Relaxed structures from a DFT study of a C dangling bond (backed by three Si) near the interface of Al2O3 on 4H-SiC(0001)

They can include metastable forms and reference structures, such as a clean host or a free molecule. Learned potentials proposed many of the starting structures, and made any amorphous part.

A reaction's end (Al50C75H5O81Si75, net moment 1 μB), relaxed in r2SCAN:
286
Lattice="11.0974 0 0 -0.4268 11.0892 0 0.2194 0.2714 24.2736" pbc="T T T"
C 8.164 0.792 0.113
C 10.317 3.076 0.224
C 7.307 3.748 0.215
C 4.266 4.438 0.18
C 6.475 6.652 0.225
C 0.431 8.203 0.205
C 5.575 9.621 0.182
C 0.05 0.088 0.291
C 5.164 1.518 0.312
C 3.421 7.511 0.295
C 8.67 8.91 0.26
C 2.585 10.477 0.274
C 2.196 2.334 0.392
C 1.282 5.234 0.381
C 9.451 5.978 0.429
Si 6.475 0.263 0.799
Si 8.595 2.517 0.789
Si 5.599 3.271 0.839
Si 4.73 6.186 0.773
Si 6.885 8.395 0.794
Si 8.989 10.681 0.848
Si 0.445 1.836 0.894
Si 7.723 5.447 0.907
Si 1.693 7.012 0.873
Si 3.914 9.205 0.908
Si 0.866 9.895 0.877
Si 3.482 1.072 0.981
Si 2.626 4.053 1.012
Si 9.907 7.697 0.988
Si 10.695 4.737 1.055
C 6.461 0.294 2.722
C 8.591 2.518 2.725
C 5.595 3.268 2.749
C 4.729 6.223 2.711
C 6.899 8.436 2.715
C 3.465 1.057 2.826
C 0.481 1.801 2.785
C 7.725 5.47 2.792
C 1.742 6.965 2.78
C 9.875 7.704 2.843
C 3.884 9.204 2.78
C 0.91 9.923 2.772
C 9.016 10.666 2.75
C 2.609 4.024 2.855
C 10.71 4.739 2.885
Si 1.749 0.556 3.419
Si 9.859 1.3 3.397
Si 6.884 2.026 3.365
Si 3.906 2.788 3.437
Si 8.988 4.232 3.434
Si 6.011 4.994 3.391
Si 3.04 5.758 3.421
Si 8.154 7.202 3.41
Si 5.179 7.946 3.362
Si 2.18 8.69 3.414
Si 10.293 9.44 3.416
Si 7.309 10.161 3.375
Si 4.337 10.91 3.414
Si 0.901 3.509 3.466
Si 0.053 6.476 3.465
C 1.755 0.554 5.308
C 9.863 1.299 5.297
C 6.877 2.029 5.276
C 3.897 2.776 5.319
C 0.906 3.508 5.34
C 9.001 4.243 5.321
C 6.015 4.995 5.29
C 3.039 5.742 5.314
C 0.052 6.47 5.34
C 8.153 7.209 5.302
C 5.172 7.947 5.273
C 2.183 8.686 5.307
C 10.294 9.438 5.305
C 7.305 10.161 5.278
C 4.322 10.906 5.301
Si 6.455 0.303 5.916
Si 3.465 1.047 5.929
Si 0.474 1.781 5.941
Si 8.574 2.521 5.931
Si 5.608 3.269 5.923
Si 2.616 4.011 5.943
Si 7.723 5.485 5.929
Si 4.747 6.229 5.929
Si 9.862 7.71 5.932
Si 6.874 8.441 5.921
Si 3.895 9.178 5.925
Si 0.905 9.917 5.935
Si 9.008 10.663 5.921
Si 10.714 4.74 5.95
Si 1.76 6.964 5.95
C 6.446 0.299 7.802
C 3.464 1.047 7.812
C 0.479 1.778 7.824
C 8.571 2.521 7.82
C 5.611 3.272 7.811
C 2.616 4.005 7.827
C 10.716 4.738 7.831
C 7.734 5.49 7.811
C 4.748 6.227 7.819
C 1.759 6.953 7.833
C 9.863 7.71 7.809
C 6.87 8.439 7.811
C 3.889 9.178 7.821
C 0.908 9.908 7.819
C 9.006 10.662 7.807
Si 8.14 0.792 8.444
Si 5.176 1.543 8.43
Si 10.282 3.004 8.444
Si 4.327 4.499 8.447
Si 8.576 8.935 8.445
Si 10.722 11.135 8.441
Si 2.192 2.278 8.452
Si 7.311 3.78 8.461
Si 1.329 5.227 8.465
Si 9.438 5.99 8.45
Si 6.458 6.713 8.462
Si 3.465 7.453 8.461
Si 0.473 8.181 8.456
Si 5.596 9.666 8.464
Si 2.61 10.416 8.456
C 8.118 0.785 10.339
C 5.175 1.554 10.302
C 10.27 2.989 10.325
C 4.327 4.491 10.343
C 9.455 6.004 10.322
C 6.465 6.706 10.35
C 8.571 8.941 10.323
C 10.726 11.12 10.325
C 2.197 2.283 10.362
C 7.32 3.799 10.378
C 1.328 5.208 10.369
C 3.455 7.446 10.36
C 0.481 8.167 10.35
C 5.585 9.658 10.372
C 2.609 10.426 10.361
Si 0.474 1.765 10.911
Si 8.552 2.505 10.905
Si 5.619 3.269 10.932
Si 8.995 10.658 10.915
Si 6.404 0.299 10.985
Si 3.487 1.067 10.963
Si 2.623 4.006 10.954
Si 10.689 4.73 10.95
Si 7.785 5.543 11.041
Si 4.762 6.222 10.956
Si 1.75 6.923 10.972
Si 9.856 7.725 10.966
Si 6.873 8.425 11.006
Si 3.876 9.168 10.965
Si 0.905 9.886 10.957
H 0.504 1.718 12.386
H 4.728 6.194 12.448
O 10.582 4.671 12.534
O 9.069 10.738 12.55
O 6.182 0.356 12.617
O 3.628 1.154 12.64
O 8.43 2.445 12.566
O 5.603 3.195 12.604
O 2.771 4.018 12.636
O 1.829 6.874 12.635
O 9.747 7.898 12.62
O 6.91 8.288 12.605
O 3.756 9.258 12.618
O 0.888 9.691 12.603
O 8.005 5.7 12.674
Al 4.25 10.833 13.484
Al 4.005 2.9 13.57
Al 8.114 7.428 13.564
Al 9.346 4.12 13.662
Al 2.006 8.489 13.678
Al 10.166 9.439 13.694
Al 9.563 1.054 13.756
Al 6.9 2.359 13.756
Al 2.551 5.428 13.932
O 10.32 2.632 14.139
O 10.486 11.13 14.409
O 7.96 1.03 14.611
O 5.13 1.939 14.64
O 7.728 3.773 14.594
O 8.7 8.909 14.619
O 2.715 10.153 14.602
O 3.932 4.396 14.734
O 2.878 7.09 14.728
O 0.468 8.752 14.772
O 2.039 1.702 14.872
Al 1.101 11.075 14.864
O 1.26 4.565 14.959
Al 0.702 2.817 15.055
O 9.753 5.241 15.05
O 5.158 10.45 15.131
O 7.613 6.822 15.241
Al 7.929 5.136 15.735
Al 6.684 11.178 15.781
Al 0.127 5.503 15.975
Al 3.827 9.611 16.061
Al 8.148 8.382 16.22
Al 4.734 1.383 16.255
Al 4.439 4.4 16.422
Al 2.841 7.165 16.486
O 10.959 2.393 16.633
O 0.975 6.892 16.634
Al 0.373 8.62 16.596
O 0.592 10.681 16.606
O 6.227 4.378 16.772
O 4.532 7.998 16.817
O 2.312 8.884 16.844
O 6.391 1.375 16.898
O 7.373 10.008 16.892
O 3.481 11.114 17.031
O 4.041 2.78 17.136
O 9.706 8.462 17.148
O 8.879 5.065 17.318
O 3.25 5.539 17.266
Al 0.235 0.942 17.554
O 0.331 4.709 17.629
Al 6.836 2.934 17.713
Al 10.026 3.571 17.746
O 7.295 7.442 17.715
Al 1.92 10.443 17.851
O 8.524 2.622 18.075
Al 5.631 7.77 18.195
O 1.844 1.099 18.371
Al 1.862 5.183 18.4
Al 8.643 6.474 18.364
O 9.666 11.218 18.539
Al 3.264 2.132 18.582
O 0.581 9.076 18.615
Al 7.133 10.302 18.675
O 5.547 9.476 18.87
Al 9.9 9.078 18.972
O 10.616 2.626 19.235
O 2.359 3.571 19.193
O 2.704 9.983 19.34
Al 9.143 1.455 19.392
O 6.151 3.444 19.376
O 9.829 7.237 19.418
O 7.394 0.79 19.53
O 4.575 1.198 19.477
O 5.358 6.451 19.508
O 8.188 9.283 19.608
Al 4.312 10.486 19.617
O 1.682 6.446 19.669
O 8.134 5.509 19.771
Al 1.774 8.422 19.83
Al 6.475 5.102 19.946
Al 0.995 2.854 20.107
Al 5.884 2.05 20.519
O 3.354 8.111 20.631
Al 9.44 6.293 20.924
O 10.202 9.703 20.946
O 1.5 1.38 21.029
Al 4.428 6.883 21.045
O 9.613 1.152 21.2
O 0.681 4.194 21.189
Al 1.505 5.829 21.421
Al 8.52 9.185 21.403
O 4.524 10.228 21.396
Al 11.149 0.264 21.488
O 1.354 9.116 21.517
O 4.357 2.624 21.594
O 3.408 5.489 21.603
H 5.596 0.596 21.668
O 11.032 6.861 21.731
O 8.289 7.399 21.72
O 7.258 2.398 21.777
O 6.451 5.152 21.785
O 5.728 7.855 21.853
O 9.268 4.717 22.026
O 7.269 10.343 21.974
Al 2.941 1.474 22.131
Al 3.002 9.319 22.054
Al 8.24 0.951 22.365
Al 7.679 3.982 22.524
Al -0.009 8.532 22.529
Al 5.772 9.551 22.504
Al 3.902 4.092 22.628
Al 6.891 6.775 22.572
Al 10.855 4.208 22.74
O 2.791 10.979 23.011
O 0.424 0.377 23.139
O 3.528 8.058 23.144
O 9.371 9.161 23.119
O 2.567 2.838 23.192
O 1.23 5.27 23.223
H 5.356 1.783 23.491
H 9.722 6.294 23.615

A reaction's end (Al50C75H5O81Si75, net moment 1 μB), relaxed in HSE06:
286
Lattice="11.0974 0 0 -0.4268 11.0892 0 0.2194 0.2714 24.2736" pbc="T T T"
C 8.164 0.793 0.117
C 10.317 3.08 0.226
C 7.311 3.749 0.209
C 4.272 4.44 0.184
C 6.478 6.652 0.231
C 0.43 8.206 0.21
C 5.579 9.613 0.194
C 0.049 0.087 0.29
C 3.42 7.516 0.295
C 8.67 8.909 0.256
C 2.584 10.479 0.27
C 2.204 2.336 0.377
C 1.282 5.234 0.37
C 9.454 5.978 0.433
C 5.176 1.523 0.488
Si 6.492 0.245 0.82
Si 8.596 2.518 0.792
Si 5.607 3.29 0.847
Si 4.731 6.193 0.778
Si 6.888 8.394 0.802
Si 0.448 1.837 0.887
Si 7.726 5.449 0.909
Si 1.694 7.013 0.876
Si 3.913 9.209 0.915
Si 0.868 9.897 0.886
Si 8.992 10.678 0.855
Si 3.463 1.067 1
Si 2.627 4.054 1.008
Si 9.908 7.699 0.993
Si 10.698 4.738 1.059
C 6.465 0.292 2.743
C 8.591 2.52 2.725
C 4.729 6.226 2.714
C 6.901 8.435 2.721
C 3.457 1.056 2.847
C 0.482 1.802 2.782
C 5.598 3.275 2.763
C 7.726 5.47 2.794
C 1.742 6.966 2.781
C 9.875 7.705 2.847
C 3.883 9.206 2.788
C 0.908 9.923 2.779
C 9.016 10.666 2.756
C 2.61 4.025 2.853
C 10.711 4.74 2.889
Si 1.741 0.555 3.428
Si 9.86 1.301 3.395
Si 6.886 2.028 3.37
Si 3.905 2.79 3.44
Si 8.989 4.232 3.435
Si 6.013 5.002 3.397
Si 3.04 5.76 3.421
Si 8.155 7.202 3.412
Si 5.179 7.949 3.364
Si 2.179 8.69 3.417
Si 10.293 9.44 3.419
Si 7.315 10.155 3.386
Si 4.335 10.91 3.422
Si 0.903 3.509 3.465
Si 0.054 6.477 3.466
C 1.752 0.555 5.313
C 9.864 1.301 5.295
C 6.877 2.031 5.277
C 3.897 2.779 5.321
C 0.907 3.509 5.338
C 9.002 4.244 5.32
C 6.016 4.999 5.293
C 3.04 5.743 5.312
C 0.053 6.472 5.34
C 8.154 7.21 5.302
C 5.172 7.949 5.273
C 2.183 8.687 5.309
C 10.294 9.439 5.306
C 7.307 10.161 5.283
C 4.322 10.908 5.306
Si 6.456 0.305 5.916
Si 3.464 1.049 5.929
Si 0.474 1.784 5.94
Si 8.575 2.522 5.929
Si 5.609 3.272 5.922
Si 2.616 4.013 5.941
Si 10.715 4.742 5.947
Si 7.725 5.487 5.927
Si 4.747 6.232 5.928
Si 1.76 6.965 5.949
Si 9.862 7.711 5.93
Si 6.874 8.441 5.921
Si 3.894 9.18 5.925
Si 0.904 9.917 5.935
Si 9.009 10.665 5.921
C 6.446 0.302 7.8
C 3.464 1.05 7.81
C 0.48 1.781 7.821
C 8.571 2.523 7.816
C 5.612 3.275 7.808
C 2.616 4.008 7.825
C 10.717 4.74 7.827
C 7.735 5.492 7.807
C 4.748 6.23 7.815
C 1.759 6.955 7.83
C 9.864 7.712 7.805
C 6.87 8.442 7.806
C 3.889 9.181 7.818
C 0.909 9.909 7.817
C 9.006 10.665 7.805
Si 8.14 0.795 8.44
Si 5.177 1.546 8.424
Si 2.192 2.282 8.448
Si 10.282 3.007 8.437
Si 4.328 4.502 8.441
Si 9.439 5.992 8.444
Si 8.576 8.938 8.438
Si 10.723 11.137 8.436
Si 7.313 3.783 8.457
Si 1.329 5.229 8.462
Si 6.459 6.716 8.455
Si 3.465 7.456 8.456
Si 0.473 8.183 8.452
Si 5.596 9.668 8.459
Si 2.61 10.419 8.453
C 8.117 0.788 10.334
C 5.176 1.558 10.294
C 10.27 2.991 10.314
C 4.329 4.494 10.334
C 9.456 6.008 10.314
C 6.464 6.71 10.336
C 0.481 8.169 10.343
C 8.571 8.944 10.313
C 10.727 11.122 10.316
C 2.198 2.286 10.356
C 7.324 3.805 10.371
C 1.326 5.21 10.366
C 3.454 7.45 10.351
C 5.584 9.661 10.363
C 2.609 10.431 10.356
Si 0.473 1.767 10.898
Si 8.554 2.509 10.896
Si 5.624 3.272 10.918
Si 2.627 4.01 10.945
Si 10.684 4.73 10.94
Si 4.763 6.227 10.942
Si 8.997 10.661 10.903
Si 6.402 0.3 10.977
Si 3.489 1.073 10.957
Si 7.784 5.552 11.032
Si 1.751 6.927 10.965
Si 9.855 7.73 10.957
Si 6.873 8.428 10.994
Si 3.876 9.172 10.955
Si 0.906 9.887 10.95
H 0.497 1.722 12.373
H 4.734 6.2 12.432
O 10.565 4.658 12.521
O 9.073 10.738 12.536
O 6.174 0.354 12.607
O 3.635 1.166 12.633
O 8.438 2.444 12.558
O 5.617 3.196 12.59
O 2.786 4.023 12.625
O 1.831 6.881 12.626
O 9.745 7.905 12.608
O 6.909 8.295 12.591
O 3.754 9.264 12.606
O 0.888 9.688 12.593
O 7.991 5.723 12.658
Al 4.032 2.912 13.549
Al 8.108 7.429 13.548
Al 4.243 10.836 13.473
Al 9.561 1.039 13.749
Al 6.907 2.359 13.747
Al 9.362 4.086 13.663
Al 2.009 8.488 13.667
Al 10.158 9.437 13.681
Al 2.551 5.413 13.932
O 10.328 2.607 14.138
O 10.467 11.113 14.411
O 7.955 1.026 14.598
O 5.14 1.954 14.633
O 7.741 3.769 14.58
O 8.696 8.904 14.61
O 2.718 10.135 14.594
O 3.932 4.387 14.728
O 2.871 7.075 14.719
O 0.475 8.783 14.767
O 2.015 1.65 14.89
Al 1.079 11.025 14.873
O 1.264 4.534 14.953
Al 0.704 2.782 15.063
O 9.767 5.208 15.051
O 5.14 10.478 15.139
O 7.635 6.817 15.232
Al 7.958 5.135 15.716
Al 6.682 11.183 15.777
Al 0.14 5.476 15.971
Al 3.813 9.612 16.061
Al 4.738 1.365 16.238
Al 8.151 8.38 16.213
Al 4.436 4.379 16.415
Al 2.831 7.155 16.476
O 10.956 2.378 16.643
O 0.963 6.885 16.606
Al 0.368 8.614 16.592
O 0.577 10.662 16.622
O 6.222 4.368 16.75
O 4.521 8.002 16.816
O 2.299 8.873 16.834
O 6.396 1.379 16.892
O 7.365 10.012 16.889
O 3.469 11.112 17.031
O 4.044 2.759 17.135
O 9.703 8.457 17.146
O 8.879 5.06 17.316
O 3.244 5.524 17.256
Al 0.234 0.931 17.568
O 0.34 4.695 17.624
Al 6.846 2.946 17.69
O 7.29 7.443 17.704
Al 10.033 3.56 17.752
Al 1.915 10.42 17.855
O 8.525 2.621 18.09
Al 5.628 7.779 18.188
O 1.844 1.071 18.389
Al 1.871 5.152 18.403
Al 8.639 6.474 18.356
O 9.651 11.221 18.543
Al 3.271 2.096 18.578
O 0.574 9.064 18.625
Al 7.126 10.31 18.675
O 5.548 9.476 18.872
Al 9.891 9.071 18.972
O 10.626 2.617 19.243
O 2.364 3.539 19.192
O 6.151 3.469 19.348
O 2.719 9.937 19.324
Al 9.144 1.456 19.405
O 9.816 7.241 19.415
O 4.593 1.18 19.503
O 5.358 6.461 19.506
O 7.368 0.803 19.55
O 8.185 9.298 19.608
O 1.673 6.409 19.664
Al 4.31 10.459 19.655
O 8.134 5.515 19.767
Al 1.758 8.409 19.843
Al 6.477 5.12 19.942
Al 1.005 2.836 20.123
Al 5.913 2.077 20.464
O 3.307 8.056 20.66
Al 9.437 6.303 20.923
O 10.195 9.692 20.961
O 1.517 1.37 21.055
Al 4.427 6.87 21.052
O 9.617 1.139 21.203
O 0.688 4.178 21.203
Al 1.517 5.813 21.418
Al 8.509 9.189 21.409
O 4.486 10.226 21.403
Al 11.157 0.251 21.5
O 1.35 9.143 21.521
O 4.406 2.591 21.601
O 3.424 5.459 21.606
O 7.269 2.4 21.732
O -0.058 6.863 21.723
O 8.28 7.403 21.714
O 6.45 5.155 21.779
O 5.716 7.854 21.858
O 9.266 4.725 22.022
Al 3.011 9.308 22.049
O 7.254 10.347 21.968
Al 2.986 1.453 22.135
Al 8.237 0.947 22.364
H 5.693 0.694 22.476
Al 7.68 3.981 22.51
Al -0.013 8.54 22.528
Al 5.739 9.571 22.495
Al 3.942 4.067 22.628
Al 6.886 6.783 22.574
Al 10.851 4.227 22.744
O 2.78 10.97 23.044
H 5.685 1.159 23.083
O 9.353 9.145 23.133
O 0.392 0.341 23.152
O 2.609 2.818 23.199
O 1.228 5.276 23.23
O 3.53 8.066 23.163
H 9.725 6.296 23.619

A reaction's end (Al50C75H5O81Si75, net moment 1 μB), relaxed in HSE06:
286
Lattice="11.0974 0 0 -0.4268 11.0892 0 0.2194 0.2714 24.2736" pbc="T T T"
C 8.164 0.796 0.13
C 10.315 3.083 0.232
C 7.303 3.748 0.22
C 4.271 4.444 0.188
C 6.478 6.656 0.227
C 0.434 8.207 0.215
C 8.68 8.909 0.246
C 5.573 9.626 0.202
C 0.048 0.091 0.29
C 3.422 7.521 0.288
C 2.58 10.487 0.274
C 5.15 1.549 0.362
C 2.2 2.34 0.381
C 1.282 5.237 0.372
C 9.453 5.979 0.432
Si 6.472 0.287 0.817
Si 8.596 2.521 0.797
Si 4.73 6.197 0.777
Si 6.904 8.393 0.789
Si 0.447 1.841 0.89
Si 5.597 3.291 0.871
Si 7.725 5.45 0.909
Si 1.696 7.015 0.876
Si 3.897 9.216 0.913
Si 0.866 9.901 0.888
Si 8.991 10.682 0.854
Si 3.471 1.08 1.003
Si 2.625 4.058 1.01
Si 9.911 7.699 0.993
Si 10.698 4.741 1.06
C 6.459 0.305 2.735
C 8.591 2.525 2.729
C 4.729 6.231 2.713
C 6.899 8.446 2.711
C 3.461 1.063 2.843
C 0.482 1.806 2.784
C 5.597 3.282 2.77
C 7.725 5.476 2.794
C 1.743 6.971 2.781
C 9.876 7.71 2.847
C 3.883 9.213 2.784
C 0.908 9.929 2.78
C 9.016 10.67 2.754
C 2.61 4.029 2.855
C 10.711 4.745 2.89
Si 1.746 0.561 3.426
Si 9.86 1.306 3.396
Si 6.885 2.036 3.374
Si 3.905 2.796 3.444
Si 8.989 4.238 3.436
Si 6.012 5.006 3.399
Si 3.04 5.764 3.422
Si 8.155 7.209 3.408
Si 5.178 7.954 3.359
Si 2.179 8.695 3.416
Si 10.293 9.445 3.419
Si 7.309 10.169 3.378
Si 4.336 10.918 3.422
Si 0.903 3.514 3.466
Si 0.054 6.482 3.466
C 1.753 0.56 5.312
C 9.864 1.306 5.296
C 6.877 2.036 5.28
C 3.897 2.784 5.324
C 0.906 3.514 5.339
C 9.001 4.25 5.321
C 6.016 5.005 5.294
C 3.04 5.748 5.312
C 0.053 6.477 5.339
C 8.152 7.217 5.299
C 5.172 7.955 5.269
C 2.184 8.692 5.307
C 10.294 9.444 5.306
C 7.305 10.168 5.278
C 4.321 10.913 5.305
Si 6.456 0.31 5.915
Si 3.464 1.054 5.929
Si 0.474 1.788 5.94
Si 8.575 2.527 5.929
Si 5.609 3.277 5.923
Si 2.616 4.018 5.942
Si 10.715 4.747 5.947
Si 7.724 5.493 5.926
Si 4.747 6.238 5.927
Si 1.76 6.97 5.948
Si 9.862 7.716 5.928
Si 6.873 8.448 5.918
Si 3.895 9.185 5.924
Si 0.904 9.923 5.934
Si 9.007 10.67 5.919
C 6.446 0.306 7.799
C 3.464 1.054 7.81
C 0.48 1.785 7.821
C 8.571 2.528 7.816
C 5.612 3.28 7.809
C 2.615 4.013 7.825
C 10.716 4.745 7.827
C 7.735 5.497 7.806
C 4.747 6.235 7.815
C 1.758 6.959 7.83
C 9.863 7.717 7.804
C 6.87 8.447 7.804
C 3.889 9.185 7.817
C 0.908 9.914 7.816
C 9.005 10.669 7.803
Si 8.14 0.799 8.439
Si 5.176 1.55 8.424
Si 2.192 2.286 8.448
Si 10.282 3.011 8.437
Si 4.328 4.507 8.441
Si 9.438 5.997 8.444
Si 8.575 8.942 8.436
Si 10.722 11.141 8.435
Si 7.313 3.788 8.457
Si 1.328 5.233 8.462
Si 6.458 6.721 8.453
Si 3.464 7.46 8.456
Si 0.472 8.187 8.451
Si 5.596 9.673 8.458
Si 2.61 10.423 8.452
C 8.116 0.791 10.333
C 5.176 1.562 10.294
C 10.269 2.994 10.314
C 4.329 4.498 10.334
C 9.455 6.011 10.314
C 6.464 6.714 10.335
C 0.48 8.172 10.342
C 8.57 8.947 10.312
C 10.727 11.125 10.316
C 2.197 2.29 10.356
C 7.323 3.808 10.37
C 1.326 5.213 10.367
C 3.454 7.454 10.351
C 5.584 9.665 10.362
C 2.608 10.434 10.355
Si 0.473 1.77 10.898
Si 8.554 2.511 10.896
Si 5.623 3.276 10.918
Si 2.626 4.013 10.945
Si 10.683 4.733 10.941
Si 4.763 6.231 10.941
Si 8.996 10.664 10.902
Si 6.402 0.304 10.976
Si 3.488 1.076 10.956
Si 7.783 5.555 11.031
Si 1.75 6.93 10.964
Si 9.854 7.732 10.955
Si 6.872 8.431 10.993
Si 3.876 9.176 10.954
Si 0.905 9.89 10.95
H 0.498 1.724 12.372
H 4.734 6.204 12.431
O 10.562 4.658 12.522
O 9.072 10.738 12.535
O 6.176 0.36 12.607
O 3.634 1.168 12.633
O 8.438 2.445 12.558
O 5.617 3.198 12.589
O 2.786 4.025 12.625
O 1.83 6.883 12.625
O 9.743 7.905 12.607
O 6.909 8.298 12.59
O 3.757 9.269 12.604
O 0.887 9.689 12.593
O 7.987 5.726 12.656
Al 4.033 2.914 13.547
Al 8.106 7.428 13.546
Al 4.243 10.839 13.472
Al 9.56 1.036 13.75
Al 6.905 2.354 13.744
Al 9.362 4.08 13.663
Al 2.007 8.487 13.667
Al 10.156 9.433 13.681
Al 2.55 5.411 13.934
O 10.328 2.603 14.138
O 10.466 11.108 14.411
O 7.955 1.023 14.6
O 5.138 1.951 14.631
O 7.739 3.766 14.579
O 8.695 8.9 14.61
O 2.715 10.133 14.593
O 3.932 4.386 14.728
O 2.871 7.072 14.719
O 0.474 8.775 14.766
O 2.011 1.647 14.895
Al 1.078 11.024 14.873
O 1.264 4.53 14.957
Al 0.701 2.779 15.067
O 9.767 5.203 15.052
O 5.139 10.476 15.139
O 7.634 6.813 15.232
Al 7.959 5.13 15.715
Al 6.681 11.179 15.779
Al 0.138 5.469 15.976
Al 3.812 9.609 16.059
Al 4.736 1.362 16.236
Al 8.15 8.373 16.214
Al 4.434 4.376 16.416
Al 2.833 7.151 16.477
O 10.948 2.376 16.646
O 0.966 6.878 16.608
Al 0.37 8.606 16.59
O 0.57 10.656 16.622
O 6.218 4.362 16.757
O 4.52 7.998 16.817
O 2.299 8.87 16.831
O 6.393 1.375 16.892
O 7.366 10.006 16.889
O 3.465 11.109 17.028
O 4.037 2.756 17.128
O 9.705 8.446 17.145
O 8.878 5.053 17.315
O 3.243 5.522 17.259
Al 0.224 0.926 17.567
O 0.338 4.691 17.631
Al 6.839 2.939 17.697
O 7.289 7.434 17.704
Al 10.028 3.555 17.759
Al 1.91 10.419 17.852
O 8.518 2.618 18.1
Al 5.627 7.772 18.191
O 1.835 1.07 18.384
Al 1.871 5.151 18.407
Al 8.634 6.463 18.358
O 9.641 11.221 18.544
Al 3.263 2.094 18.569
O 0.578 9.049 18.621
Al 7.134 10.297 18.679
O 5.55 9.47 18.874
Al 9.899 9.05 18.965
O 2.362 3.536 19.195
O 10.618 2.615 19.251
O 2.709 9.946 19.325
Al 9.136 1.451 19.414
O 6.146 3.454 19.36
O 9.819 7.22 19.417
O 4.586 1.181 19.482
O 5.362 6.452 19.509
O 7.362 0.79 19.556
O 8.198 9.274 19.595
Al 4.306 10.461 19.642
O 1.683 6.409 19.673
O 8.131 5.498 19.766
Al 1.77 8.402 19.84
Al 6.473 5.107 19.946
Al 1.001 2.831 20.123
Al 5.897 2.052 20.465
O 3.34 8.074 20.638
Al 9.436 6.274 20.923
O 10.21 9.691 20.953
O 1.503 1.364 21.055
Al 4.433 6.871 21.055
O 9.586 1.139 21.218
O 0.685 4.172 21.206
Al 1.514 5.804 21.424
Al 8.538 9.151 21.393
O 4.485 10.271 21.396
Al 11.128 0.258 21.506
O 1.364 9.102 21.523
O 4.411 2.546 21.619
O 3.427 5.454 21.607
O 11.032 6.842 21.73
O 8.286 7.378 21.713
O 7.206 2.362 21.769
O 6.444 5.147 21.784
O 5.719 7.867 21.858
O 7.301 10.291 21.946
O 9.254 4.695 22.022
Al 3.024 9.312 22.039
Al 2.968 1.437 22.14
Al 8.188 0.911 22.379
Al 7.661 3.96 22.521
Al 0.001 8.522 22.534
Al 5.75 9.607 22.461
Al 3.94 4.059 22.632
Al 6.882 6.784 22.571
Al 10.845 4.218 22.747
O 2.779 10.961 23.049
H 6.154 0.342 23.099
O 9.374 9.128 23.128
O 0.403 0.349 23.152
O 2.608 2.813 23.2
O 1.231 5.267 23.233
O 3.532 8.065 23.157
H 5.325 1.858 23.543
H 9.724 6.296 23.618
